Relaxed structures from a DFT study of I on Te's site at the intrinsic stacking fault on (111) in CdTe (F-43m)

They can include metastable forms and reference structures, such as a clean host or a free molecule. Learned potentials proposed many of the starting structures, and made any amorphous part.

A guest at one site (Cd60ITe59, charge +1), relaxed in r2SCAN:
120
Lattice="13.9106 -8.0313 0 0 16.0625 0 0 0 18.9464" pbc="T T T"
Te 11.588 -4.013 2.835
Te 0.001 0.001 2.837
Te 4.634 0.001 2.837
Te 9.275 0.002 2.828
Te 13.908 0.001 2.827
Te 2.318 4.014 2.837
Te 6.959 4.018 2.835
Te 11.592 4.014 2.827
Te 4.638 8.032 2.827
Te 9.272 8.033 2.827
Te 2.318 12.043 2.835
Te 6.954 12.045 2.827
Cd 13.904 -5.35 3.761
Cd 6.959 -1.341 3.756
Cd 11.591 -1.335 3.767
Cd 4.643 2.681 3.761
Cd 9.276 2.676 3.767
Cd 13.907 2.675 3.767
Cd 2.318 6.698 3.756
Cd 6.955 6.697 3.767
Cd 11.587 6.691 3.756
Cd 4.639 10.707 3.767
Cd 9.27 10.708 3.767
Cd 2.318 14.717 3.761
Te 9.268 -5.351 6.61
Te 13.881 -5.337 6.621
Te 6.966 -1.344 6.603
Te 11.587 -1.335 6.61
Te 4.665 2.694 6.621
Te 9.278 2.68 6.61
Te 2.318 6.706 6.602
Te 6.959 6.696 6.61
Te 11.581 6.687 6.602
Te -0.001 10.703 6.61
Te 4.637 10.703 6.61
Te 2.318 14.691 6.62
Cd 2.318 1.339 7.308
Cd 4.663 -2.69 7.543
Cd 6.979 1.322 7.543
Cd 13.883 5.342 7.543
Cd 0.002 5.384 7.544
Cd 4.634 5.384 7.543
Cd 11.567 9.353 7.543
Cd 9.279 -2.681 7.566
Cd 11.591 1.339 7.561
Cd 9.267 5.351 7.566
Cd 2.318 9.378 7.566
Cd 6.955 9.37 7.561
Te 4.67 -2.677 10.395
Te 9.282 -2.682 10.41
I 2.317 1.339 10.413
Te 6.971 1.309 10.395
Te 11.591 1.339 10.405
Te 9.264 5.349 10.41
Te 0.016 5.384 10.395
Te 4.619 5.384 10.395
Te 13.876 5.354 10.395
Te 11.574 9.341 10.395
Te 2.318 9.38 10.41
Te 6.955 9.37 10.405
Cd 13.698 -5.232 11.443
Cd 6.981 -1.354 11.405
Cd 11.588 -1.33 11.367
Cd 9.281 2.676 11.367
Cd 13.904 2.671 11.367
Cd 4.847 2.799 11.443
Cd 2.318 6.723 11.405
Cd 6.957 6.701 11.367
Cd 11.565 6.677 11.404
Cd 4.642 10.702 11.367
Cd 9.264 10.707 11.367
Cd 2.318 14.481 11.442
Te 9.273 -5.354 14.205
Te 13.907 -5.352 14.233
Te 6.958 -1.34 14.229
Te 11.592 -1.338 14.205
Te 4.639 2.679 14.233
Te 9.273 2.677 14.205
Te 2.318 6.697 14.229
Te 6.955 6.693 14.205
Te 11.589 6.691 14.229
Te -0.001 10.709 14.205
Te 4.636 10.709 14.205
Te 2.318 14.721 14.233
Cd 9.282 -2.682 15.165
Cd 13.904 -2.659 15.175
Cd 2.318 1.339 15.166
Cd 6.973 1.335 15.175
Cd 11.592 1.339 15.155
Cd 9.264 5.349 15.164
Cd 13.897 5.341 15.174
Cd 4.642 5.373 15.175
Cd 2.318 9.381 15.164
Cd 6.955 9.37 15.155
Cd 11.573 9.366 15.174
Cd 4.649 13.372 15.175
Te 11.592 -6.691 18.004
Te 4.635 -2.677 18.004
Te 9.274 -2.677 17.997
Te 13.909 -2.677 18.004
Te 2.318 1.339 17.994
Te 6.955 1.34 18.004
Te 11.592 1.339 17.989
Te 4.637 5.354 18.004
Te 9.272 5.354 17.997
Te 2.318 9.371 17.997
Te 6.955 9.37 17.989
Te 0.001 13.385 18.004
Cd 13.909 -8.032 18.942
Cd 11.589 -4.014 18.944
Cd 4.638 0 18.942
Cd 9.278 0 18.936
Cd 13.908 0.004 18.936
Cd 2.318 4.018 18.942
Cd 6.958 4.018 18.944
Cd 11.589 4.013 18.936
Cd 4.638 8.036 18.936
Cd 9.269 8.031 18.936
Cd 2.318 12.044 18.943
Cd 6.957 12.044 18.936

A guest at one site (Cd60ITe59, charge +1), relaxed in r2SCAN:
120
Lattice="13.9106 -8.0313 0 0 16.0625 0 0 0 18.9464" pbc="T T T"
Cd 11.576 -4.016 0.004
Cd 4.637 -0.032 0.015
Cd 9.28 -0.004 0.006
Cd 13.903 0.014 0.004
Cd 2.29 4.032 0.014
Cd 6.982 4.032 0.014
Cd 11.606 4.015 0.004
Cd 4.636 8.041 0.007
Cd 9.279 8.045 0.004
Cd 13.902 8.028 0.006
Cd 2.309 12.035 0.005
Cd 6.963 12.035 0.004
Te 11.589 -4.015 2.836
Te 0.001 0.001 2.836
Te 4.636 0.001 2.843
Te 9.271 0.001 2.836
Te 13.908 0.002 2.836
Te 2.318 4.016 2.843
Te 6.954 4.015 2.843
Te 11.594 4.016 2.836
Te 4.636 8.029 2.836
Te 9.275 8.033 2.836
Te 2.317 12.045 2.836
Te 6.956 12.045 2.836
Cd 9.273 -5.354 3.78
Cd 13.905 -5.354 3.777
Cd 6.957 -1.342 3.778
Cd 11.591 -1.338 3.773
Cd 4.636 2.677 3.787
Cd 9.278 2.677 3.777
Cd 2.315 6.697 3.777
Cd 6.957 6.697 3.777
Cd 11.592 6.693 3.774
Cd -0.001 10.709 3.78
Cd 4.636 10.708 3.774
Cd 2.315 14.72 3.778
Te 9.273 -5.354 6.617
Te 13.907 -5.353 6.617
Te 6.955 -1.341 6.617
Te 11.588 -1.337 6.611
Te 4.636 2.677 6.633
Te 9.276 2.678 6.617
Te 2.316 6.695 6.617
Te 6.956 6.695 6.617
Te 11.595 6.694 6.612
Te -0.001 10.708 6.617
Te 4.636 10.705 6.612
Te 2.317 14.721 6.617
Cd 13.905 -2.674 7.548
Cd 9.278 5.357 7.549
Cd 4.636 13.38 7.549
Cd 9.276 -2.679 7.557
Cd 2.309 1.334 7.551
Cd 6.963 1.333 7.551
Cd 11.594 1.337 7.557
Cd 4.636 5.364 7.551
Cd 13.907 5.352 7.558
Cd 2.318 9.373 7.558
Cd 6.955 9.373 7.557
Cd 11.589 9.368 7.557
Te 9.278 -2.68 10.405
Te 13.899 -2.67 10.399
Te 2.287 1.32 10.415
Te 6.984 1.322 10.415
Te 11.596 1.336 10.404
Te 4.636 5.389 10.415
Te 9.284 5.361 10.399
Te 13.905 5.352 10.405
Te 2.317 9.375 10.405
Te 6.954 9.375 10.405
Te 11.587 9.367 10.405
Te 4.636 13.372 10.399
Cd 4.635 2.677 11.098
Cd 13.886 -5.337 11.34
Cd 6.952 -1.367 11.34
Cd 9.297 2.694 11.34
Cd 2.292 6.705 11.339
Cd 6.981 6.705 11.341
Cd 2.32 14.694 11.341
Cd 9.273 -5.354 11.352
Cd 11.585 -1.335 11.362
Cd 11.598 6.697 11.361
Cd -0.001 10.708 11.353
Cd 4.636 10.701 11.362
Te 9.273 -5.354 14.198
Te 13.893 -5.326 14.191
Te 6.938 -1.368 14.191
Te 11.581 -1.332 14.206
I 4.636 2.677 14.203
Te 9.289 2.706 14.191
Te 2.283 6.694 14.191
Te 6.986 6.693 14.192
Te 11.601 6.699 14.206
Te -0.001 10.709 14.198
Te 4.636 10.697 14.206
Te 2.333 14.697 14.192
Cd 9.276 -2.687 15.159
Cd 13.882 -2.662 15.19
Cd 2.109 1.22 15.237
Cd 7.164 1.217 15.236
Cd 11.601 1.342 15.159
Cd 13.906 5.344 15.159
Cd 9.299 5.37 15.19
Cd 4.634 5.597 15.236
Cd 2.31 9.378 15.159
Cd 6.962 9.378 15.159
Cd 11.581 9.372 15.159
Cd 4.635 13.355 15.19
Te 11.597 -6.688 17.993
Te 9.266 -2.674 17.993
Te 13.895 -2.668 18.011
Te 2.329 1.345 18.022
Te 6.943 1.345 18.021
Te 11.585 1.344 17.992
Te 4.636 5.342 18.022
Te 9.288 5.363 18.011
Te 2.316 9.363 17.993
Te 6.956 9.363 17.992
Te 0.006 13.389 17.993
Te 4.636 13.368 18.011

A guest at one site (Cd60ITe59, charge +1), relaxed in r2SCAN:
120
Lattice="13.9106 -8.0313 0 0 16.0625 0 0 0 18.9464" pbc="T T T"
Te 6.957 -4.018 2.826
Te 11.589 -4.015 2.826
Te 4.637 -0.033 2.831
Te 9.289 -0.009 2.817
Te 13.909 0.003 2.826
Te 2.289 4.033 2.831
Te 6.984 4.033 2.831
Te 11.595 4.016 2.826
Te 4.636 8.05 2.817
Te 9.275 8.034 2.826
Te 13.895 8.023 2.817
Te 2.316 12.045 2.826
Cd 4.637 2.678 3.515
Cd 9.273 -5.354 3.77
Cd 13.889 -5.377 3.753
Cd 6.986 -1.346 3.753
Cd 11.605 -1.346 3.777
Cd 9.295 2.655 3.753
Cd 2.327 6.723 3.753
Cd 6.946 6.723 3.753
Cd 11.579 6.686 3.776
Cd 0 10.709 3.77
Cd 4.637 10.723 3.776
Cd 2.288 14.717 3.753
Te 9.273 -5.354 6.61
Te 13.893 -5.328 6.6
Te 6.941 -1.365 6.6
Te 11.584 -1.334 6.616
I 4.637 2.678 6.618
Te 9.29 2.703 6.6
Te 2.288 6.695 6.6
Te 6.985 6.695 6.6
Te 11.6 6.698 6.616
Te -0.001 10.709 6.61
Te 4.636 10.7 6.616
Te 2.332 14.697 6.6
Cd 9.277 -2.686 7.573
Cd 13.886 -2.663 7.603
Cd 11.601 1.34 7.573
Cd 13.907 5.345 7.573
Cd 9.298 5.369 7.603
Cd 2.312 9.378 7.573
Cd 6.961 9.378 7.573
Cd 11.582 9.371 7.573
Cd 4.637 13.358 7.603
Cd 2.107 1.217 7.652
Cd 7.165 1.218 7.652
Cd 4.637 5.597 7.652
Te 11.591 -6.693 10.411
Te 4.636 -2.678 10.43
Te 9.274 -2.677 10.411
Te 13.909 -2.676 10.43
Te 2.315 1.337 10.441
Te 6.958 1.337 10.441
Te 11.592 1.338 10.411
Te 4.636 5.358 10.441
Te 9.275 5.355 10.43
Te 2.318 9.371 10.411
Te 6.955 9.371 10.411
Te -0.001 13.386 10.411
Cd 9.273 -5.354 11.365
Cd 13.891 -5.35 11.384
Cd 6.961 -1.357 11.384
Cd 11.586 -1.335 11.373
Cd 4.637 2.678 11.378
Cd 9.292 2.682 11.384
Cd 2.304 6.707 11.384
Cd 6.968 6.707 11.384
Cd 11.598 6.696 11.373
Cd 0 10.709 11.365
Cd 4.636 10.702 11.373
Cd 2.312 14.705 11.384
Te 9.273 -5.354 14.204
Te 2.317 -1.339 14.218
Te 6.956 -1.339 14.218
Te 11.591 -1.338 14.21
Te -0.001 2.677 14.218
Te 4.636 2.677 14.209
Te 9.274 2.677 14.218
Te 2.318 6.694 14.218
Te 6.955 6.694 14.218
Te 11.593 6.694 14.21
Te 0 10.709 14.204
Te 4.636 10.707 14.21
Cd 9.276 -2.681 15.153
Cd 13.907 -2.675 15.153
Cd 2.317 1.338 15.157
Cd 6.956 1.338 15.157
Cd 11.597 1.338 15.153
Cd 4.637 5.356 15.157
Cd 9.276 5.356 15.153
Cd 13.907 5.351 15.153
Cd 2.316 9.375 15.153
Cd 6.957 9.375 15.153
Cd 11.587 9.37 15.153
Cd 4.636 13.382 15.153
Te 11.59 -6.691 17.99
Te 9.273 -2.679 17.99
Te 13.906 -2.674 17.993
Te 2.32 1.34 17.998
Te 6.953 1.34 17.998
Te 11.594 1.34 17.99
Te 4.636 5.353 17.998
Te 9.278 5.357 17.992
Te 2.316 9.371 17.99
Te 6.957 9.371 17.99
Te 0 13.383 17.99
Te 4.636 13.38 17.992
Cd 6.957 -4.017 18.93
Cd 11.59 -4.016 18.93
Cd 4.637 -0.008 18.921
Cd 9.278 -0.002 18.917
Cd 2.311 4.02 18.921
Cd 6.963 4.02 18.921
Cd 11.594 4.015 18.93
Cd -0.001 8.034 18.93
Cd 4.636 8.037 18.917
Cd 9.274 8.034 18.93
Cd 13.906 8.029 18.917
Cd 2.316 12.046 18.93

A guest at one site (Cd60ITe59, charge +1), relaxed in r2SCAN:
120
Lattice="13.9106 -8.0313 0 0 16.0625 0 0 0 18.9464" pbc="T T T"
Cd 11.566 -4.002 0.023
Cd 9.283 0.003 -0.001
Cd 13.903 0.009 0
Cd 6.977 4.029 0.023
Cd 11.587 4.006 0
Cd 4.643 8.04 -0.001
Cd 9.262 8.032 0
Cd 2.317 12.019 0.023
Cd 6.959 12.037 -0.001
Cd 4.844 -0.122 0.081
Cd 2.316 4.258 0.081
Cd 13.704 7.913 0.08
Te 6.948 -4.012 2.832
Te 11.577 -4.007 2.845
Te 9.267 0.005 2.831
Te 13.909 -0.007 2.832
Te 6.969 4.024 2.845
Te 11.598 4.019 2.832
Te 4.637 8.024 2.832
Te 9.279 8.036 2.833
Te 2.318 12.03 2.845
Te 0.011 0.007 2.864
Te 4.624 0.007 2.864
Te 2.317 4.003 2.864
Cd 13.88 -5.338 3.799
Cd 6.962 -1.342 3.794
Cd 11.585 -1.326 3.787
Cd 4.665 2.695 3.799
Cd 9.287 2.677 3.788
Cd 13.903 2.666 3.787
Cd 2.318 6.703 3.794
Cd 6.961 6.705 3.788
Cd 11.583 6.689 3.794
Cd 4.644 10.697 3.787
Cd 9.259 10.709 3.787
Cd 2.318 14.69 3.8
Te 2.318 -1.339 6.629
Te 6.954 -1.338 6.623
Te 11.59 -1.336 6.62
Te -0.001 2.677 6.628
Te 4.635 2.677 6.628
Te 9.276 2.678 6.62
Te 13.909 2.674 6.62
Te 2.318 6.691 6.623
Te 6.956 6.695 6.62
Te 11.593 6.693 6.624
Te 4.638 10.706 6.62
Te 9.27 10.709 6.62
Cd 9.274 -2.678 7.564
Cd 13.906 -2.672 7.567
Cd 2.317 1.338 7.576
Cd 6.96 1.34 7.567
Cd 11.592 1.339 7.571
Cd 13.908 5.348 7.568
Cd 4.64 5.358 7.567
Cd 9.272 5.354 7.565
Cd 2.318 9.371 7.564
Cd 6.955 9.37 7.571
Cd 11.586 9.371 7.568
Cd 4.638 13.38 7.567
Te 9.275 -2.678 10.407
Te 13.908 -2.675 10.411
Te 2.318 1.338 10.425
Te 6.957 1.338 10.411
Te 11.592 1.339 10.413
Te 4.637 5.356 10.411
Te 9.27 5.352 10.408
Te 13.908 5.351 10.411
Te 2.318 9.372 10.407
Te 6.955 9.369 10.413
Te 11.588 9.369 10.411
Te 4.638 13.382 10.411
Cd 13.902 -5.35 11.344
Cd 6.957 -1.341 11.343
Cd 4.644 2.682 11.345
Cd 2.317 6.696 11.343
Cd 11.588 6.69 11.345
Cd 2.318 14.715 11.344
Cd 9.27 -5.352 11.353
Cd 11.588 -1.337 11.353
Cd 9.275 2.678 11.353
Cd 6.957 6.693 11.353
Cd 0 10.705 11.354
Cd 4.636 10.704 11.353
Te 13.878 -5.336 14.206
Te 6.969 -1.347 14.193
Te 11.589 -1.336 14.201
Te 4.664 2.692 14.207
Te 9.275 2.678 14.201
Te 13.908 2.674 14.201
Te 2.317 6.709 14.193
Te 6.955 6.694 14.202
Te 11.576 6.684 14.194
Te 4.637 10.705 14.201
Te 9.269 10.708 14.201
Te 2.317 14.688 14.207
Cd 2.314 1.337 14.885
Cd 4.667 -2.685 15.13
Cd 6.976 1.317 15.13
Cd 11.591 1.338 15.145
Cd 13.88 5.346 15.131
Cd 0.007 5.384 15.13
Cd 4.627 5.382 15.13
Cd 11.569 9.348 15.131
Cd 6.954 9.369 15.145
Cd 9.285 -2.685 15.153
Cd 9.261 5.347 15.154
Cd 2.317 9.383 15.153
Te 11.575 -6.669 17.978
Te 9.263 -2.671 17.992
Te 13.879 -2.674 17.976
I 2.317 1.339 17.99
Te 11.591 1.34 17.986
Te 6.97 1.362 17.976
Te 4.664 5.356 17.976
Te 9.281 5.359 17.993
Te 2.318 9.359 17.992
Te 6.955 9.37 17.986
Te 0.011 13.36 17.977
Te 4.623 13.358 17.976

A guest at one site (Cd60ITe59, charge +1), relaxed in r2SCAN:
120
Lattice="13.9106 -8.0313 0 0 16.0625 0 0 0 18.9464" pbc="T T T"
Te 6.945 -4.01 2.83
Te 11.562 -4.012 2.814
I -0.001 0.001 2.832
Te 4.651 0.025 2.815
Te 9.273 0.001 2.825
Te 13.909 -0.009 2.83
Te 2.345 4.019 2.814
Te 6.962 4.021 2.829
Te 11.603 3.991 2.815
Te 4.636 8.032 2.825
Te 9.256 8.056 2.814
Te 2.304 12.021 2.815
Cd 9.249 -5.34 3.805
Cd 6.964 -1.336 3.783
Cd 11.585 -1.329 3.784
Cd 4.658 2.692 3.806
Cd 9.268 2.668 3.784
Cd 13.908 2.651 3.806
Cd 2.323 6.703 3.783
Cd 6.944 6.694 3.784
Cd 4.64 10.699 3.784
Cd 13.908 -5.112 3.866
Cd 2.528 -1.46 3.868
Cd 11.384 6.575 3.864
Te 9.259 -5.346 6.628
Te 6.948 -1.333 6.617
Te 11.59 -1.346 6.618
Te -0.001 2.664 6.65
Te 4.651 2.686 6.629
Te 9.28 2.681 6.617
Te 2.318 6.685 6.617
Te 6.961 6.698 6.617
Te 11.603 6.699 6.649
Te -0.001 10.692 6.629
Te 4.628 10.712 6.618
Te 2.306 -1.332 6.652
Cd 11.562 -6.676 7.59
Cd 4.645 -2.682 7.586
Cd 9.266 -2.666 7.577
Cd 6.968 1.339 7.577
Cd 11.585 1.327 7.577
Cd 2.347 1.357 7.589
Cd 13.909 5.321 7.59
Cd -0.001 5.364 7.585
Cd 4.643 5.366 7.576
Cd 9.265 5.35 7.585
Cd 2.324 9.358 7.577
Cd 6.941 9.371 7.576
Te 11.591 -6.692 10.423
Te 4.636 -2.677 10.421
Te 9.272 -2.676 10.414
Te 2.319 1.339 10.422
Te 6.956 1.339 10.414
Te 11.592 1.338 10.414
Te -0.001 5.354 10.42
Te 4.637 5.355 10.413
Te 9.274 5.355 10.42
Te 2.318 9.369 10.414
Te 6.954 9.37 10.413
Te 0 13.385 10.423
Cd 9.268 -5.351 11.361
Cd 2.32 -1.339 11.369
Cd 6.957 -1.336 11.362
Cd 11.589 -1.337 11.361
Cd 0 2.679 11.368
Cd 4.641 2.68 11.362
Cd 9.274 2.675 11.361
Cd 2.321 6.693 11.361
Cd 6.953 6.695 11.361
Cd 11.59 6.692 11.369
Cd 0 10.703 11.362
Cd 4.636 10.706 11.362
Te 9.269 -5.351 14.205
Te 2.317 -1.338 14.214
Te 6.956 -1.337 14.204
Te 11.59 -1.338 14.204
Te 0 2.677 14.213
Te 4.641 2.68 14.205
Te 9.274 2.676 14.204
Te 2.32 6.694 14.204
Te 6.954 6.694 14.203
Te 11.593 6.693 14.213
Te 0 10.703 14.206
Te 4.636 10.707 14.204
Cd 11.584 -6.688 15.135
Cd 4.641 -2.68 15.134
Cd 9.273 -2.675 15.143
Cd 2.326 1.343 15.135
Cd 6.957 1.338 15.143
Cd 11.59 1.337 15.143
Cd 0 5.36 15.134
Cd 4.637 5.357 15.143
Cd 9.269 5.352 15.134
Cd 2.32 9.368 15.144
Cd 6.953 9.369 15.143
Cd 0 13.377 15.136
Te 11.562 -6.675 17.992
Te 4.652 -2.686 17.979
Te 9.272 -2.674 17.987
Te 6.957 1.338 17.987
Te 11.589 1.337 17.987
Te 2.347 1.356 17.993
Te 9.258 5.345 17.979
Te 0 5.373 17.979
Te 4.637 5.358 17.986
Te 2.319 9.368 17.987
Te 6.952 9.37 17.986
Te -0.001 13.353 17.993
Cd -0.001 0.001 18.676
Cd 6.968 -4.023 18.938
Cd 11.601 -3.985 18.915
Cd 4.657 -0.023 18.916
Cd 9.273 0 18.931
Cd 2.309 4.045 18.915
Cd 6.942 4.009 18.936
Cd 11.562 4.009 18.915
Cd -0.001 8.047 18.937
Cd 4.636 8.032 18.931
Cd 9.252 8.009 18.915
Cd 2.348 12.041 18.915
